Relaxed point defects in P8S5In5 (C2)

Each is one defect in a periodic cell, named by the atoms that it adds and removes. Nearby atoms may have rearranged, and its site needn't be the most stable one. Unless it was free, the lattice is the bulk crystal's, which may come from another functional.

One interstitial S atom (In20P32S21, charge +1, atomic moments summing to 0.5 μB), loosely relaxed in r2SCAN+rVV10:
73
Lattice="9.4682 -3.301 -0.5706 0 -13.2042 0 0.8465 -6.6021 -14.1734" pbc="T T T"
P 5.999 -16.282 -13.633
P 7.505 -21.193 -13.534
P 7.502 -17.899 -13.52
P 2.723 -17.775 -13.477
P 7.471 -14.55 -13.483
P 7.475 -11.259 -13.511
P 6.005 -9.613 -13.489
P 6.028 -19.559 -13.393
P 5.987 -12.904 -13.388
P 2.749 -14.512 -13.257
P 2.75 -11.244 -13.257
P 2.805 -7.968 -13.257
P 1.252 -16.156 -13.159
P 1.27 -12.883 -13.199
P 1.326 -6.328 -13.158
P 1.288 -9.59 -13.133
S 4.406 -17.054 -12.333
S 9.766 -15.903 -10.256
S 9.766 -9.296 -10.251
S 7.884 -19.215 -10.128
S 7.901 -12.61 -10.13
S 6.059 -15.871 -9.954
S 5.998 -9.296 -10.007
S 4.1 -12.611 -9.938
S 4.078 -6.035 -9.873
S 2.211 -15.903 -9.76
S 2.219 -9.296 -9.771
In 9.843 -18.09 -9.026
In 9.855 -11.487 -9.032
In 8.021 -14.77 -8.86
In 7.964 -8.202 -8.896
In 6.057 -18.11 -8.808
In 6.064 -11.507 -8.824
In 4.182 -14.782 -8.684
In 2.282 -11.515 -8.604
In 4.184 -8.22 -8.649
In 2.262 -4.907 -8.561
In 8.142 -14.799 -6.086
In 8.133 -8.201 -6.113
In 6.223 -11.48 -6.039
In 6.228 -4.882 -6.028
In 4.35 -14.797 -5.898
In 4.357 -8.2 -5.871
In 2.441 -11.505 -5.824
In 2.444 -4.899 -5.789
In 0.547 -14.788 -5.672
In 0.551 -8.174 -5.677
S 8.188 -12.577 -4.927
S 8.188 -5.989 -4.925
S 6.309 -15.907 -4.787
S 6.321 -9.31 -4.778
S 4.41 -12.588 -4.707
S 4.418 -5.99 -4.691
S 2.516 -15.903 -4.589
S 2.507 -9.314 -4.594
S 0.653 -12.601 -4.448
S 0.639 -5.992 -4.442
P 8.881 -16.221 -1.563
P 8.887 -12.9 -1.573
P 8.831 -9.591 -1.581
P 7.429 -14.561 -1.477
P 7.387 -11.261 -1.485
P 8.899 -6.301 -1.533
P 7.401 -4.666 -1.454
P 2.723 -11.285 -1.372
P 4.117 -9.582 -1.433
P 7.387 -7.928 -1.449
P 4.161 -3.011 -1.334
P 2.682 -14.564 -1.215
P 4.186 -12.942 -1.244
P 2.657 -7.922 -1.207
P 4.161 -6.299 -1.24
P 2.681 -4.654 -1.209

In in place of one P atom (In21P31S20, charge -2), relaxed in r2SCAN+rVV10:
72
Lattice="9.4682 -3.301 -0.5706 0 -13.2042 0 0.8465 -6.6021 -14.1734" pbc="T T T"
P 7.511 -11.383 -13.576
P 7.542 -21.299 -13.459
P 6.071 -19.639 -13.452
P 7.493 -17.937 -13.541
P 6.015 -16.297 -13.54
P 7.516 -14.661 -13.498
P 6.049 -9.736 -13.493
P 6.036 -13.02 -13.427
P 2.808 -11.352 -13.381
P 2.783 -8.126 -13.263
P 2.774 -14.608 -13.205
P 1.369 -12.96 -13.232
P 1.353 -9.756 -13.231
In 2.888 -17.963 -12.952
P 1.201 -6.655 -13.019
P 1.186 -16.087 -12.911
S 3.848 -18.759 -10.717
S 9.69 -9.265 -10.261
S 7.861 -19.141 -10.156
S 9.767 -15.76 -10.228
S 7.871 -12.558 -10.077
S 5.978 -15.895 -9.962
S 5.985 -9.219 -10.01
S 4.095 -12.501 -9.882
S 2.162 -15.729 -9.747
S 2.301 -9.112 -9.716
In 9.769 -17.967 -9.037
In 9.86 -11.441 -9.014
In 5.802 -18.299 -8.935
In 7.913 -14.761 -8.868
In 7.935 -8.115 -8.912
In 6.053 -11.379 -8.777
In 2.318 -4.879 -8.836
In 4.187 -14.712 -8.689
In 4.305 -7.751 -8.739
In 2.297 -11.335 -8.569
In 8.096 -14.783 -6.09
In 8.094 -8.16 -6.139
In 6.189 -4.809 -6.139
In 6.225 -11.411 -5.999
In 2.491 -4.916 -6.016
In 4.347 -14.744 -5.916
In 4.317 -8.305 -5.945
In 2.402 -11.428 -5.785
In 0.503 -14.756 -5.704
In 0.557 -8.172 -5.657
S 8.142 -5.944 -4.971
S 8.179 -12.563 -4.912
S 6.27 -15.859 -4.762
S 4.391 -5.988 -4.809
S 2.49 -15.93 -4.726
S 4.382 -12.541 -4.713
S 6.362 -9.272 -4.718
S 0.672 -5.917 -4.573
S 2.455 -9.297 -4.48
S 0.614 -12.588 -4.447
P 8.876 -9.712 -1.594
P 8.905 -6.421 -1.602
P 7.434 -11.389 -1.472
P 7.43 -8.058 -1.455
P 7.409 -4.775 -1.52
P 8.935 -16.364 -1.437
P 7.529 -14.664 -1.368
P 8.977 -12.991 -1.367
P 4.236 -9.664 -1.393
P 4.295 -13.066 -1.308
P 4.191 -6.458 -1.27
P 2.775 -4.762 -1.298
P 4.227 -3.088 -1.348
P 2.88 -11.385 -1.201
P 2.689 -8.079 -1.173
P 2.748 -1.443 -1.215

In in place of one P atom (In21P31S20, charge -4), relaxed in r2SCAN+rVV10:
72
Lattice="9.4682 -3.301 -0.5706 0 -13.2042 0 0.8465 -6.6021 -14.1734" pbc="T T T"
P 7.369 -18.005 -13.566
P 7.379 -11.459 -13.587
P 5.954 -19.71 -13.457
P 5.888 -16.367 -13.535
P 7.39 -14.736 -13.494
P 5.924 -9.805 -13.462
P 7.424 -21.369 -13.444
P 5.907 -13.097 -13.438
P 2.665 -11.419 -13.359
P 2.644 -14.677 -13.209
P 1.232 -13.035 -13.241
P 1.22 -9.81 -13.19
P 2.656 -8.179 -13.239
In 2.71 -18.029 -13.02
P 1.042 -6.728 -13.046
P 1.045 -16.145 -12.908
S 3.882 -18.642 -10.97
S 9.648 -9.193 -10.255
S 7.924 -19.111 -10.131
S 9.771 -15.813 -10.135
S 7.854 -12.509 -10.082
S 6.042 -15.805 -9.99
S 2.196 -9.292 -9.891
S 5.886 -9.058 -9.914
S 4.147 -12.502 -9.813
S 2.213 -15.764 -9.709
In 9.921 -11.411 -9.129
In 9.827 -18.033 -8.952
In 5.772 -18.228 -8.944
In 2.476 -5.067 -8.869
In 7.932 -14.717 -8.822
In 6.078 -11.27 -8.772
In 7.908 -8.047 -8.844
In 4.225 -14.757 -8.654
In 3.964 -7.653 -8.686
In 2.304 -11.363 -8.557
In 6.634 -17.817 -6.198
In 8.206 -14.687 -6.064
In 8.279 -8.08 -6.066
In 2.761 -4.783 -6.084
In 6.401 -11.301 -5.998
In 4.627 -8.206 -5.981
In 4.508 -14.695 -5.879
In 2.556 -11.334 -5.794
In 0.752 -8.086 -5.788
In 0.68 -14.738 -5.635
S 8.39 -12.439 -4.94
S 4.696 -5.856 -4.921
S 8.41 -5.933 -4.793
S 4.541 -12.445 -4.734
S 0.917 -5.867 -4.656
S 2.691 -15.842 -4.618
S 6.424 -15.695 -4.639
S 2.653 -9.17 -4.564
S 6.602 -9.244 -4.6
S 0.755 -12.498 -4.47
P 8.75 -9.78 -1.616
P 8.785 -6.49 -1.577
P 8.787 -16.449 -1.467
P 7.295 -11.456 -1.503
P 7.305 -8.123 -1.45
P 7.262 -4.865 -1.539
P 7.391 -14.736 -1.358
P 8.837 -13.06 -1.367
P 4.12 -9.724 -1.398
P 4.165 -13.145 -1.316
P 4.048 -6.523 -1.283
P 2.64 -4.82 -1.277
P 4.099 -3.154 -1.319
P 2.757 -11.451 -1.247
P 2.553 -8.153 -1.184
P 2.61 -1.514 -1.196

In in place of one P atom (In21P31S20, charge -3, atomic moments summing to 0.5 μB), relaxed in r2SCAN+rVV10:
72
Lattice="9.4682 -3.301 -0.5706 0 -13.2042 0 0.8465 -6.6021 -14.1734" pbc="T T T"
P 7.356 -18.018 -13.55
P 7.367 -11.467 -13.578
P 5.94 -19.724 -13.462
P 5.874 -16.382 -13.531
P 7.379 -14.748 -13.481
P 5.91 -9.816 -13.472
P 7.411 -21.381 -13.445
P 5.897 -13.106 -13.434
P 2.666 -11.432 -13.364
P 2.647 -8.196 -13.253
P 2.644 -14.685 -13.202
P 1.23 -13.045 -13.235
P 1.218 -9.829 -13.198
In 2.739 -18.045 -12.981
P 1.052 -6.732 -13.033
P 1.058 -16.164 -12.892
S 3.858 -18.716 -10.858
S 9.828 -15.747 -10.192
S 9.735 -9.177 -10.242
S 7.924 -19.083 -10.142
S 7.923 -12.489 -10.085
S 6.062 -15.795 -10.007
S 6.008 -9.092 -9.967
S 4.175 -12.453 -9.864
S 2.299 -9.165 -9.809
S 2.235 -15.7 -9.739
In 9.95 -11.383 -9.069
In 9.835 -17.958 -9.002
In 5.824 -18.189 -8.944
In 7.979 -14.699 -8.857
In 7.983 -8.033 -8.867
In 6.12 -11.282 -8.781
In 4.192 -7.639 -8.766
In 2.461 -4.898 -8.845
In 4.258 -14.685 -8.691
In 2.359 -11.311 -8.562
In 6.496 -17.886 -6.169
In 8.21 -14.703 -6.077
In 8.252 -8.082 -6.082
In 6.376 -11.32 -5.999
In 4.533 -8.249 -5.991
In 2.696 -4.846 -6.045
In 4.492 -14.682 -5.911
In 2.54 -11.352 -5.781
In 0.654 -14.712 -5.675
In 0.706 -8.092 -5.714
S 8.344 -12.472 -4.918
S 4.622 -5.908 -4.885
S 8.361 -5.903 -4.859
S 2.658 -15.865 -4.698
S 6.402 -15.748 -4.703
S 4.528 -12.461 -4.72
S 6.546 -9.228 -4.651
S 0.861 -5.86 -4.599
S 0.741 -12.512 -4.454
S 2.613 -9.196 -4.526
P 8.74 -9.79 -1.601
P 8.766 -6.505 -1.571
P 8.789 -16.451 -1.451
P 7.297 -11.472 -1.482
P 7.262 -4.864 -1.524
P 7.388 -14.744 -1.355
P 4.107 -9.739 -1.39
P 7.289 -8.139 -1.437
P 4.152 -13.154 -1.318
P 8.839 -13.073 -1.347
P 4.042 -6.538 -1.278
P 2.633 -4.835 -1.283
P 4.089 -3.166 -1.328
P 2.745 -11.463 -1.222
P 2.543 -8.164 -1.178
P 2.6 -1.526 -1.21

In in place of one S atom (In21P32S19, charge +1), relaxed in r2SCAN+rVV10:
72
Lattice="9.4682 -3.301 -0.5706 0 -13.2042 0 0.8465 -6.6021 -14.1734" pbc="T T T"
P 6.284 -16.034 -13.692
P 7.724 -17.692 -13.639
P 7.721 -14.371 -13.595
P 7.655 -21.001 -13.512
P 6.201 -19.304 -13.478
P 2.884 -17.699 -13.47
P 7.673 -11.097 -13.548
P 6.188 -9.458 -13.522
P 6.207 -12.76 -13.444
P 2.995 -14.43 -13.339
P 2.99 -11.089 -13.286
P 2.979 -7.803 -13.296
P 1.486 -19.38 -13.19
P 1.464 -16.035 -13.248
P 1.542 -12.763 -13.168
P 1.497 -9.452 -13.207
In 4.788 -17.178 -11.539
S 9.474 -16.013 -10.19
S 9.622 -9.407 -10.236
S 7.688 -12.835 -10.067
S 7.761 -19.223 -10.046
S 5.847 -9.427 -10.027
S 3.953 -12.833 -9.835
S 2.072 -9.436 -9.774
S 2.296 -16.016 -9.69
S 4.046 -6.133 -9.69
In 9.825 -18.199 -9.015
In 9.671 -11.652 -9.048
In 7.787 -8.282 -8.912
In 7.558 -15.037 -8.795
In 5.898 -11.617 -8.802
In 6.005 -17.913 -8.715
In 4.386 -15.001 -8.564
In 2.065 -11.666 -8.593
In 4.046 -8.41 -8.609
In 2.112 -5.034 -8.511
In 7.977 -8.314 -6.137
In 7.998 -14.94 -6.023
In 6.09 -11.59 -6.022
In 6.117 -4.925 -5.906
In 4.268 -14.939 -5.761
In 2.274 -11.621 -5.817
In 4.212 -8.343 -5.846
In 2.289 -5.011 -5.754
In 0.47 -14.903 -5.655
In 0.394 -8.308 -5.697
S 8.049 -12.688 -4.909
S 8.089 -6.113 -4.935
S 6.192 -9.414 -4.764
S 4.258 -12.671 -4.693
S 4.273 -6.12 -4.701
S 6.222 -16.006 -4.588
S 2.343 -9.429 -4.585
S 0.469 -6.125 -4.46
S 2.391 -2.839 -4.514
S 0.532 -12.733 -4.404
P 9.022 -16.049 -1.57
P 9.089 -12.772 -1.646
P 7.647 -11.094 -1.573
P 9.123 -9.445 -1.574
P 9.136 -6.121 -1.622
P 7.576 -14.384 -1.468
P 4.336 -9.437 -1.487
P 7.671 -7.781 -1.539
P 7.595 -4.524 -1.495
P 2.905 -11.12 -1.384
P 4.343 -2.847 -1.365
P 2.877 -14.394 -1.251
P 4.377 -12.764 -1.32
P 2.882 -7.774 -1.297
P 4.38 -6.141 -1.294
P 2.886 -4.512 -1.243

In in place of one S atom (In21P32S19, charge +3), relaxed in r2SCAN+rVV10:
72
Lattice="9.4682 -3.301 -0.5706 0 -13.2042 0 0.8465 -6.6021 -14.1734" pbc="T T T"
P 7.578 -21.224 -13.556
P 7.577 -11.215 -13.562
P 7.701 -17.852 -13.504
P 6.203 -16.228 -13.452
P 7.688 -14.587 -13.499
P 6.06 -9.623 -13.534
P 6.205 -19.487 -13.307
P 6.205 -12.953 -13.322
P 1.51 -19.524 -13.199
P 2.931 -17.821 -13.193
P 1.413 -16.216 -13.155
P 2.904 -14.575 -13.175
P 2.886 -11.271 -13.215
P 1.398 -9.638 -13.158
P 2.919 -8.023 -13.183
P 1.431 -12.931 -13.126
In 9.065 -9.611 -11.748
S 9.67 -15.906 -10.343
S 7.805 -19.297 -10.128
S 5.909 -15.871 -10.075
S 7.859 -12.531 -10.133
S 3.981 -12.613 -9.963
S 5.964 -9.304 -10.034
S 3.91 -5.987 -9.956
S 2.07 -15.996 -9.79
S 2.1 -9.195 -9.777
In 9.751 -18.07 -9.077
In 7.899 -14.796 -8.967
In 5.936 -18.086 -8.89
In 9.775 -11.414 -8.944
In 7.933 -8.257 -8.855
In 5.941 -11.529 -8.83
In 4.065 -14.814 -8.734
In 4.127 -8.161 -8.712
In 2.149 -11.486 -8.649
In 2.214 -4.902 -8.468
In 8.04 -14.8 -6.188
In 6.106 -11.501 -6.058
In 6.117 -4.855 -6.104
In 8.061 -8.214 -6.028
In 4.256 -14.793 -5.948
In 2.339 -11.496 -5.866
In 4.277 -8.185 -5.931
In 0.461 -14.752 -5.729
In 2.33 -4.907 -5.648
In 0.473 -8.157 -5.543
S 8.075 -12.604 -4.964
S 8.086 -5.96 -4.997
S 6.223 -15.896 -4.851
S 6.211 -9.322 -4.812
S 4.29 -12.597 -4.74
S 4.351 -5.989 -4.718
S 2.416 -15.87 -4.609
S 2.461 -9.311 -4.619
S 0.537 -12.573 -4.5
S 0.534 -5.986 -4.33
P 9.045 -16.22 -1.563
P 9.067 -12.911 -1.574
P 9.055 -6.327 -1.575
P 7.601 -14.558 -1.464
P 7.566 -11.28 -1.47
P 9.04 -9.628 -1.537
P 7.573 -7.974 -1.467
P 7.589 -4.677 -1.463
P 4.227 -3.019 -1.369
P 4.323 -9.613 -1.277
P 4.348 -12.938 -1.166
P 4.325 -6.314 -1.189
P 2.805 -4.708 -1.166
P 2.814 -14.531 -1.143
P 2.879 -11.288 -1.141
P 2.857 -7.962 -1.118

In in place of one S atom (In21P32S19, charge -1), relaxed in r2SCAN+rVV10:
72
Lattice="9.4682 -3.301 -0.5706 0 -13.2042 0 0.8465 -6.6021 -14.1734" pbc="T T T"
P 7.384 -21.064 -13.566
P 7.373 -11.148 -13.588
P 7.393 -17.741 -13.545
P 5.907 -16.108 -13.481
P 7.389 -14.461 -13.515
P 5.895 -9.503 -13.49
P 5.924 -19.396 -13.383
P 5.914 -12.814 -13.371
P 1.243 -19.398 -13.284
P 2.665 -17.716 -13.253
P 2.62 -14.459 -13.223
P 1.155 -12.809 -13.187
P 2.618 -11.151 -13.227
P 2.664 -7.877 -13.248
P 1.136 -16.112 -13.125
P 1.139 -9.496 -13.121
In 9.077 -9.652 -11.538
S 9.933 -15.939 -10.227
S 7.881 -19.12 -10.134
S 8.088 -12.703 -10.071
S 6.11 -15.958 -9.978
S 4.283 -12.701 -9.868
S 6.332 -9.337 -9.873
S 2.549 -9.515 -9.827
S 4.025 -6.065 -9.848
S 2.28 -16.051 -9.719
In 9.933 -18.148 -9.061
In 8.443 -8.102 -8.973
In 8.102 -14.878 -8.868
In 6.017 -18.162 -8.787
In 6.267 -11.593 -8.763
In 4.25 -14.91 -8.681
In 4.382 -8.259 -8.671
In 0.748 -8.066 -8.738
In 1.916 -5.196 -8.555
In 2.46 -11.606 -8.528
In 8.248 -8.298 -6.16
In 8.25 -14.9 -6.096
In 6.379 -11.594 -5.987
In 6.306 -5.007 -6.023
In 4.432 -14.917 -5.903
In 0.677 -8.335 -5.857
In 4.474 -8.302 -5.878
In 2.583 -11.581 -5.761
In 2.53 -5.037 -5.819
In 0.649 -14.895 -5.703
S 8.345 -12.705 -4.915
S 8.295 -6.067 -4.921
S 6.405 -16.011 -4.799
S 6.436 -9.405 -4.765
S 4.548 -12.72 -4.685
S 4.521 -6.105 -4.658
S 2.602 -16.012 -4.583
S 2.637 -9.394 -4.567
S 0.764 -12.709 -4.452
S 0.722 -6.17 -4.474
P 8.743 -16.103 -1.656
P 8.803 -12.801 -1.556
P 8.748 -9.499 -1.596
P 7.305 -14.434 -1.521
P 7.299 -11.171 -1.499
P 7.295 -7.834 -1.472
P 8.802 -6.208 -1.547
P 7.309 -4.57 -1.537
P 4.059 -9.481 -1.321
P 4.038 -2.913 -1.321
P 2.573 -14.453 -1.196
P 4.044 -12.803 -1.217
P 2.585 -11.14 -1.203
P 2.552 -7.857 -1.173
P 4.02 -6.207 -1.198
P 2.554 -4.558 -1.175

In in place of one S atom (In21P32S19, charge -3), loosely relaxed in r2SCAN+rVV10:
72
Lattice="9.4682 -3.301 -0.5706 0 -13.2042 0 0.8465 -6.6021 -14.1734" pbc="T T T"
P 7.604 -21.226 -13.568
P 7.592 -17.938 -13.566
P 6.115 -16.301 -13.496
P 7.585 -14.646 -13.524
P 7.637 -11.346 -13.549
P 6.151 -9.698 -13.479
P 6.105 -19.578 -13.403
P 6.123 -12.987 -13.384
P 2.81 -17.924 -13.259
P 2.822 -11.33 -13.256
P 1.394 -6.416 -13.271
P 1.298 -16.294 -13.166
P 2.817 -14.659 -13.227
P 1.366 -12.994 -13.183
P 1.339 -9.686 -13.165
P 2.872 -8.071 -13.243
In 9.449 -9.219 -11.41
S 9.725 -15.867 -10.165
S 7.842 -19.083 -10.081
S 7.778 -12.671 -10.099
S 5.946 -15.89 -9.921
S 4.081 -12.571 -9.853
S 5.868 -9.248 -9.937
S 4.177 -5.997 -9.9
S 2.232 -15.756 -9.751
S 2.179 -9.342 -9.77
In 9.775 -11.133 -9.324
In 9.833 -18.099 -9.001
In 8.126 -8.277 -9.04
In 1.939 -5.05 -8.938
In 7.91 -14.771 -8.836
In 6.056 -11.434 -8.798
In 6.029 -18.104 -8.717
In 4.158 -14.745 -8.616
In 2.25 -11.464 -8.554
In 4.074 -8.147 -8.648
In 7.978 -8.089 -6.214
In 8.086 -14.741 -6.067
In 2.381 -4.846 -6.076
In 6.202 -11.417 -6.008
In 6.177 -4.862 -5.953
In 4.288 -8.156 -5.865
In 0.479 -8.141 -5.895
In 4.284 -14.764 -5.846
In 2.403 -11.407 -5.791
In 0.507 -14.773 -5.64
S 8.167 -12.526 -4.913
S 8.157 -5.909 -4.829
S 6.26 -15.85 -4.737
S 4.363 -12.535 -4.682
S 6.238 -9.267 -4.719
S 4.305 -5.935 -4.697
S 2.469 -15.912 -4.577
S 2.423 -9.235 -4.569
S 0.562 -5.928 -4.627
S 0.616 -12.55 -4.446
P 8.942 -16.304 -1.686
P 8.995 -12.995 -1.614
P 8.951 -9.695 -1.594
P 8.999 -6.385 -1.591
P 7.509 -14.633 -1.546
P 7.486 -11.358 -1.523
P 7.507 -8.024 -1.479
P 7.485 -4.754 -1.531
P 4.226 -9.681 -1.323
P 4.277 -3.094 -1.313
P 4.232 -12.98 -1.227
P 2.741 -11.334 -1.202
P 2.753 -8.033 -1.169
P 4.246 -6.398 -1.211
P 2.789 -4.738 -1.197
P 2.783 -1.442 -1.179

In in place of one S atom (In21P32S19, charge -2, atomic moments summing to 0.4 μB), loosely relaxed in r2SCAN+rVV10:
72
Lattice="9.4682 -3.301 -0.5706 0 -13.2042 0 0.8465 -6.6021 -14.1734" pbc="T T T"
P 7.395 -21.072 -13.553
P 7.395 -11.124 -13.583
P 7.376 -17.748 -13.542
P 5.9 -16.103 -13.48
P 7.398 -14.463 -13.515
P 5.879 -9.49 -13.494
P 5.899 -19.397 -13.378
P 5.943 -12.803 -13.369
P 1.25 -19.423 -13.276
P 2.659 -17.725 -13.245
P 2.613 -14.467 -13.225
P 1.167 -12.802 -13.186
P 2.647 -11.152 -13.223
P 2.729 -7.887 -13.24
P 1.119 -16.117 -13.112
P 1.177 -9.483 -13.113
In 9.04 -9.642 -11.63
S 9.928 -15.944 -10.215
S 7.886 -19.113 -10.148
S 8.079 -12.699 -10.074
S 6.106 -15.962 -9.967
S 4.274 -12.707 -9.859
S 6.298 -9.339 -9.88
S 4.058 -6.075 -9.859
S 2.541 -9.516 -9.837
S 2.278 -16.063 -9.714
In 9.931 -18.163 -9.057
In 8.456 -8.129 -9.032
In 8.095 -14.867 -8.867
In 6.031 -18.174 -8.783
In 6.263 -11.588 -8.766
In 0.75 -8.021 -8.785
In 4.241 -14.919 -8.678
In 4.37 -8.264 -8.666
In 2.451 -11.595 -8.528
In 1.937 -5.229 -8.549
In 8.223 -8.305 -6.197
In 8.238 -14.896 -6.092
In 6.375 -11.589 -5.983
In 6.305 -5.016 -6.014
In 4.42 -14.916 -5.894
In 0.66 -8.34 -5.888
In 4.463 -8.303 -5.869
In 2.571 -11.578 -5.757
In 2.545 -5.023 -5.816
In 0.647 -14.898 -5.691
S 8.334 -12.705 -4.907
S 8.296 -6.08 -4.921
S 6.395 -16.014 -4.796
S 6.424 -9.407 -4.754
S 4.539 -12.714 -4.684
S 2.598 -16 -4.555
S 2.619 -9.392 -4.566
S 4.526 -6.11 -4.64
S 0.712 -6.167 -4.504
S 0.753 -12.707 -4.449
P 8.764 -16.09 -1.644
P 8.75 -9.504 -1.59
P 7.287 -14.432 -1.506
P 8.793 -12.805 -1.54
P 7.283 -11.17 -1.495
P 7.318 -7.823 -1.469
P 8.839 -6.201 -1.538
P 7.34 -4.563 -1.524
P 4.042 -9.489 -1.314
P 4.067 -2.91 -1.332
P 2.58 -14.448 -1.197
P 4.044 -12.79 -1.212
P 2.547 -11.135 -1.202
P 2.549 -7.854 -1.175
P 4.038 -6.21 -1.194
P 2.58 -4.555 -1.172

P in place of one In atom (In19P33S20, charge +2), loosely relaxed in r2SCAN+rVV10:
72
Lattice="9.4682 -3.301 -0.5706 0 -13.2042 0 0.8465 -6.6021 -14.1734" pbc="T T T"
P 7.559 -17.932 -13.577
P 7.549 -14.646 -13.552
P 7.561 -21.243 -13.549
P 6.08 -16.298 -13.527
P 7.562 -11.336 -13.549
P 6.093 -9.689 -13.489
P 6.098 -19.59 -13.444
P 6.091 -12.99 -13.428
P 2.818 -17.931 -13.288
P 2.824 -14.645 -13.267
P 2.806 -11.338 -13.267
P 2.823 -8.047 -13.269
P 1.342 -16.292 -13.199
P 1.356 -13.001 -13.197
P 1.335 -9.691 -13.19
P 1.368 -6.391 -13.196
S 9.743 -15.789 -10.302
S 9.724 -9.238 -10.348
S 7.845 -19.228 -10.183
S 5.979 -15.859 -10.079
S 4.087 -6.045 -9.994
S 7.572 -12.39 -9.883
S 2.243 -15.773 -9.826
S 5.955 -9.576 -9.796
S 2.068 -9.227 -9.813
S 4.332 -12.383 -9.728
In 9.811 -18.039 -9.103
In 9.827 -11.316 -8.982
In 6.025 -18.094 -8.873
In 7.9 -14.848 -8.858
In 8.031 -8.149 -8.879
P 6.001 -11.453 -8.829
In 2.271 -4.84 -8.696
In 4.227 -14.817 -8.638
In 4.025 -8.152 -8.645
In 2.174 -11.369 -8.534
In 8.086 -14.818 -6.094
In 6.173 -11.436 -6.055
In 8.142 -8.125 -6.119
In 6.18 -4.844 -6.088
In 4.322 -14.796 -5.871
In 4.261 -8.124 -5.88
In 2.406 -4.841 -5.893
In 2.353 -11.424 -5.781
In 0.509 -14.733 -5.742
In 0.548 -8.09 -5.644
S 8.122 -12.538 -5.053
S 8.149 -5.921 -4.984
S 6.267 -9.267 -4.916
S 6.27 -15.895 -4.783
S 4.375 -12.529 -4.802
S 4.362 -5.922 -4.748
S 2.454 -15.869 -4.646
S 2.467 -9.255 -4.56
S 0.602 -12.574 -4.456
S 0.632 -5.911 -4.459
P 8.94 -16.298 -1.585
P 8.961 -12.989 -1.607
P 8.935 -9.692 -1.592
P 8.961 -6.387 -1.594
P 7.491 -14.637 -1.494
P 7.476 -11.349 -1.52
P 7.484 -8.032 -1.496
P 7.476 -4.746 -1.496
P 4.211 -9.683 -1.352
P 4.221 -12.995 -1.27
P 4.224 -6.386 -1.255
P 4.217 -3.088 -1.317
P 2.753 -11.346 -1.229
P 2.748 -8.027 -1.206
P 2.755 -4.742 -1.206
P 2.748 -1.436 -1.207

P in place of one In atom (In19P33S20, charge -2), loosely relaxed in r2SCAN+rVV10:
72
Lattice="9.4682 -3.301 -0.5706 0 -13.2042 0 0.8465 -6.6021 -14.1734" pbc="T T T"
P 7.599 -17.912 -13.557
P 7.601 -21.219 -13.543
P 6.115 -16.285 -13.527
P 7.596 -14.648 -13.512
P 7.611 -11.302 -13.542
P 6.132 -9.664 -13.474
P 6.133 -19.569 -13.427
P 6.143 -12.972 -13.384
P 2.854 -17.915 -13.265
P 2.883 -11.298 -13.265
P 1.383 -16.269 -13.175
P 2.891 -14.641 -13.239
P 2.874 -8.017 -13.236
P 1.401 -6.373 -13.166
P 1.44 -12.973 -13.135
P 1.394 -9.666 -13.147
S 8.135 -12.81 -10.748
S 9.657 -15.998 -10.263
S 3.878 -12.598 -10.24
S 9.61 -9.257 -10.194
S 7.737 -19.252 -10.141
S 5.861 -15.917 -10.07
S 2.138 -15.983 -9.778
S 4.051 -6.138 -9.827
S 2.112 -9.178 -9.7
S 5.947 -9.708 -9.525
In 7.835 -14.618 -9.173
In 9.755 -18.162 -9.1
In 9.355 -11.503 -9.058
In 4.086 -14.58 -8.885
In 5.967 -18.069 -8.825
In 2.25 -11.504 -8.82
In 7.828 -8.19 -8.8
In 2.192 -4.973 -8.586
In 4.052 -8.307 -8.493
P 6.609 -11.336 -8.287
In 8.014 -14.632 -6.372
In 4.277 -14.644 -6.098
In 6.17 -4.79 -6.058
In 2.391 -11.405 -6.014
In 8.046 -8.131 -6.036
In 6.197 -11.216 -5.866
In 0.468 -14.717 -5.769
In 0.525 -8.153 -5.767
In 2.363 -4.818 -5.821
In 4.284 -8.13 -5.738
S 6.237 -15.755 -4.955
S 8.148 -12.545 -4.96
S 8.143 -5.862 -4.926
S 4.311 -12.494 -4.78
S 2.477 -15.782 -4.695
S 0.518 -12.472 -4.677
S 4.349 -5.85 -4.684
S 2.436 -9.316 -4.555
S 6.268 -9.09 -4.535
S 0.589 -5.946 -4.461
P 8.982 -16.279 -1.573
P 9.023 -12.968 -1.59
P 9.016 -6.36 -1.554
P 7.537 -14.61 -1.491
P 7.545 -11.317 -1.494
P 9.012 -9.663 -1.538
P 7.513 -4.729 -1.496
P 4.239 -9.676 -1.354
P 7.555 -8.01 -1.449
P 4.26 -12.974 -1.257
P 4.258 -3.059 -1.309
P 2.783 -14.617 -1.187
P 2.776 -11.335 -1.217
P 2.793 -8.003 -1.193
P 4.291 -6.376 -1.23
P 2.809 -4.73 -1.215
